Relaxed point defects in AlTiN2 (R-3m)

Each is one defect in a periodic cell, named by the atoms that it adds and removes. Nearby atoms may have rearranged, and its site needn't be the most stable one. Unless it was free, the lattice is the bulk crystal's, which may come from another functional.

Mn in place of one Al atom (Al24MnN50Ti25), relaxed in LDA:
100
Lattice="-7.1819 -4.1465 4.8252 0 8.293 4.8252 -7.1819 4.1465 -4.8252" pbc="T T T"
Ti -8.598 3.329 -2.47
Ti -5.766 3.329 -2.47
Ti -7.182 5.781 -2.47
N -7.182 4.146 -1.159
N -11.487 1.661 -1.122
N -8.614 1.666 -1.141
N -5.75 1.666 -1.141
N -2.877 1.661 -1.122
N -10.047 4.147 -1.141
N -4.317 4.147 -1.141
N -8.615 6.627 -1.141
N -5.749 6.627 -1.141
N -7.182 9.117 -1.122
Al -11.48 0 0
Al -8.617 0 0
Al -5.747 0 0
Al -2.884 0 0
Mn 0 0 0
Al -10.046 2.493 -0.01
Al -7.182 2.491 -0.018
Al -4.318 2.493 -0.01
Al -1.442 2.498 0
Al -8.615 4.974 -0.018
Al -5.748 4.974 -0.018
Al -2.873 4.977 0
Al -7.182 7.453 -0.01
Al -4.309 7.463 0
Al -5.74 9.942 0
N -10.045 0.832 1.121
N -7.182 0.825 1.123
N -4.319 0.832 1.121
N -12.891 0.85 1.117
N -1.472 0.85 1.117
N -11.484 3.324 1.121
N -8.611 3.321 1.112
N -5.752 3.321 1.112
N -2.88 3.324 1.121
N -10.058 5.807 1.123
N -7.182 5.797 1.112
N -4.306 5.807 1.123
N -8.621 8.283 1.121
N -5.743 8.283 1.121
N -7.182 10.739 1.117
Ti -10.051 -0.823 2.413
Ti -7.182 -0.809 2.416
Ti -4.313 -0.823 2.413
Ti -11.473 1.669 2.41
Ti -8.612 1.67 2.413
Ti -5.752 1.67 2.413
Ti -2.891 1.669 2.41
Ti -12.921 4.146 2.413
Ti -10.042 4.146 2.413
Ti -7.182 4.146 2.413
Ti -4.322 4.146 2.413
Ti -1.443 4.146 2.413
Ti -11.473 6.624 2.416
Ti -8.612 6.623 2.413
Ti -5.752 6.623 2.413
Ti -2.891 6.624 2.416
Ti -10.051 9.116 2.413
Ti -7.182 9.102 2.41
Ti -4.313 9.116 2.413
N -7.182 -2.446 3.708
N -8.621 0.01 3.704
N -5.743 0.01 3.704
N -10.058 2.486 3.702
N -7.182 2.496 3.713
N -4.306 2.486 3.702
N -11.484 4.969 3.704
N -8.611 4.972 3.713
N -5.752 4.972 3.713
N -2.88 4.969 3.704
N -12.891 7.443 3.708
N -1.472 7.443 3.708
N -10.045 7.461 3.704
N -7.182 7.468 3.702
N -4.319 7.461 3.704
Al -5.74 -1.649 4.825
Al -7.182 0.84 4.835
Al -4.309 0.83 4.825
Al -8.615 3.319 4.843
Al -5.748 3.319 4.843
Al -2.873 3.316 4.825
Al -10.046 5.8 4.835
Al -7.182 5.802 4.843
Al -4.318 5.8 4.835
Al -1.442 5.795 4.825
N -7.182 -0.824 5.948
N -11.487 6.632 5.948
N -2.877 6.632 5.948
N -8.615 1.666 5.966
N -5.749 1.666 5.966
N -10.047 4.146 5.966
N -7.182 4.146 5.984
N -4.317 4.146 5.966
N -8.614 6.627 5.966
N -5.75 6.627 5.966
Ti -7.182 2.512 7.296
Ti -8.598 4.964 7.296
Ti -5.766 4.964 7.296

Mn in place of one Ti atom (Al25MnN50Ti24), relaxed in LDA:
100
Lattice="-7.1819 -4.1465 4.8252 0 8.293 4.8252 -7.1819 4.1465 -4.8252" pbc="T T T"
Ti -8.623 3.314 -2.415
Ti -5.741 3.314 -2.415
Ti -7.182 5.811 -2.415
N -11.49 1.659 -1.119
N -8.619 1.658 -1.124
N -5.745 1.658 -1.124
N -2.874 1.659 -1.119
N -10.055 4.146 -1.124
N -7.182 4.146 -1.144
N -4.309 4.146 -1.124
N -8.618 6.635 -1.124
N -5.746 6.635 -1.124
N -7.182 9.121 -1.119
Al -11.489 0 0
Al -8.617 0 0
Al -5.747 0 0
Al -2.875 0 0
Al 0 0 0
Al -10.055 2.488 0
Al -7.182 2.499 0.001
Al -4.309 2.488 0
Al -1.438 2.49 0
Al -8.609 4.97 0.001
Al -5.755 4.97 0.001
Al -2.873 4.977 0
Al -7.182 7.464 0
Al -4.308 7.462 0
Al -5.744 9.95 0
N -12.926 0.83 1.124
N -10.045 0.835 1.133
N -7.182 0.836 1.127
N -4.318 0.835 1.133
N -1.438 0.83 1.124
N -11.481 3.322 1.133
N -8.588 3.335 1.123
N -5.776 3.335 1.123
N -2.883 3.322 1.133
N -10.049 5.802 1.127
N -7.182 5.77 1.123
N -4.315 5.802 1.127
N -8.618 8.282 1.133
N -5.746 8.282 1.133
N -7.182 10.779 1.124
Ti -10.058 -0.834 2.413
Ti -7.182 -0.829 2.416
Ti -4.306 -0.834 2.413
Ti -11.491 1.659 2.41
Ti -8.59 1.708 2.413
Ti -5.774 1.708 2.413
Ti -2.873 1.659 2.41
Ti -12.933 4.146 2.413
Ti -9.997 4.146 2.413
Mn -7.182 4.146 2.413
Ti -4.366 4.146 2.413
Ti -1.43 4.146 2.413
Ti -11.491 6.634 2.416
Ti -8.59 6.585 2.413
Ti -5.774 6.585 2.413
Ti -2.873 6.634 2.416
Ti -10.058 9.127 2.413
Ti -7.182 9.122 2.41
Ti -4.306 9.127 2.413
N -7.182 -2.486 3.702
N -8.618 0.011 3.692
N -5.746 0.011 3.692
N -10.049 2.491 3.699
N -7.182 2.523 3.702
N -4.315 2.491 3.699
N -11.481 4.971 3.692
N -8.588 4.958 3.702
N -5.776 4.958 3.702
N -2.883 4.971 3.692
N -12.926 7.463 3.702
N -10.045 7.458 3.692
N -7.182 7.457 3.699
N -4.318 7.458 3.692
N -1.438 7.463 3.702
Al -5.744 -1.657 4.825
Al -7.182 0.829 4.825
Al -4.308 0.831 4.825
Al -8.609 3.323 4.824
Al -5.755 3.323 4.824
Al -2.873 3.316 4.825
Al -10.055 5.805 4.825
Al -7.182 5.794 4.824
Al -4.309 5.805 4.825
Al -1.438 5.803 4.825
N -7.182 -0.828 5.944
N -8.618 1.658 5.949
N -5.746 1.658 5.949
N -10.055 4.147 5.949
N -4.309 4.147 5.949
N -11.49 6.634 5.944
N -8.619 6.635 5.949
N -5.745 6.635 5.949
N -2.874 6.634 5.944
N -7.182 4.146 5.969
Ti -7.182 2.482 7.241
Ti -8.623 4.979 7.241
Ti -5.741 4.979 7.241

Mn in place of one N atom (Al25MnN49Ti25), relaxed in LDA:
100
Lattice="-7.1819 -4.1465 4.8252 0 8.293 4.8252 -7.1819 4.1465 -4.8252" pbc="T T T"
Al -7.182 4.146 -4.816
Ti -8.591 3.333 -2.403
Ti -5.773 3.333 -2.403
Ti -7.182 5.774 -2.403
N -8.637 1.591 -1.141
N -5.726 1.591 -1.141
N -11.492 1.658 -1.127
N -2.872 1.658 -1.127
N -10.123 4.164 -1.141
N -4.241 4.164 -1.141
N -8.668 6.685 -1.141
N -5.696 6.685 -1.141
N -7.182 9.124 -1.127
Mn -7.182 4.146 -0.997
Al -11.497 -0.001 0.009
Al -2.867 -0.001 0.009
Al -12.931 2.483 0.009
Al -10.052 2.489 -0.022
Al -4.312 2.489 -0.022
Al -1.433 2.483 0.009
Al -7.182 7.461 -0.022
Al -8.616 9.957 0.009
Al -5.748 9.957 0.009
Al -7.182 2.213 0.053
Al -8.856 5.113 0.053
Al -5.508 5.113 0.053
N -7.182 0.745 1.149
N -12.914 0.837 1.126
N -10.05 0.824 1.121
N -4.313 0.824 1.121
N -1.45 0.837 1.126
N -11.493 3.323 1.121
N -8.609 3.322 1.071
N -5.755 3.322 1.071
N -2.87 3.323 1.121
N -10.128 5.847 1.149
N -7.182 5.795 1.071
N -4.236 5.847 1.149
N -8.625 8.292 1.121
N -5.739 8.292 1.121
N -7.182 10.765 1.126
Ti -10.03 -0.84 2.41
Ti -7.182 -0.848 2.428
Ti -4.334 -0.84 2.41
Ti -11.429 1.694 2.404
Ti -8.618 1.669 2.409
Ti -5.746 1.669 2.409
Ti -2.935 1.694 2.404
Ti -10.046 4.142 2.409
Ti -7.182 4.146 2.354
Ti -4.318 4.142 2.409
Ti -12.924 4.173 2.41
Ti -1.44 4.173 2.41
Ti -11.507 6.644 2.428
Ti -8.61 6.629 2.409
Ti -5.754 6.629 2.409
Ti -2.857 6.644 2.428
Ti -10.076 9.106 2.41
Ti -7.182 9.051 2.404
Ti -4.287 9.106 2.41
N -7.182 -2.494 3.711
N -8.602 0.001 3.701
N -5.762 0.001 3.701
N -10.036 2.499 3.706
N -7.182 2.496 3.686
N -4.328 2.499 3.706
N -11.482 4.99 3.701
N -8.612 4.972 3.686
N -5.752 4.972 3.686
N -2.882 4.99 3.701
N -10.062 7.449 3.701
N -7.182 7.442 3.706
N -4.302 7.449 3.701
N -12.933 7.467 3.711
N -1.431 7.467 3.711
Al -9.996 0.832 4.822
Al -7.182 0.835 4.821
Al -4.367 0.832 4.822
Al -8.605 3.325 4.817
Al -5.759 3.325 4.817
Al -11.46 3.366 4.822
Al -2.904 3.366 4.822
Al -10.05 5.802 4.821
Al -7.182 5.789 4.817
Al -4.314 5.802 4.821
Al -8.645 8.241 4.822
Al -5.719 8.241 4.822
N -8.605 1.67 5.948
N -5.759 1.67 5.948
N -7.182 4.146 5.941
N -10.039 4.153 5.948
N -4.325 4.153 5.948
N -8.615 6.617 5.948
N -5.748 6.617 5.948
N -7.182 -0.816 5.96
N -11.48 6.628 5.96
N -2.884 6.628 5.96
Ti -7.182 2.499 7.241
Ti -8.609 4.97 7.241
Ti -5.755 4.97 7.241
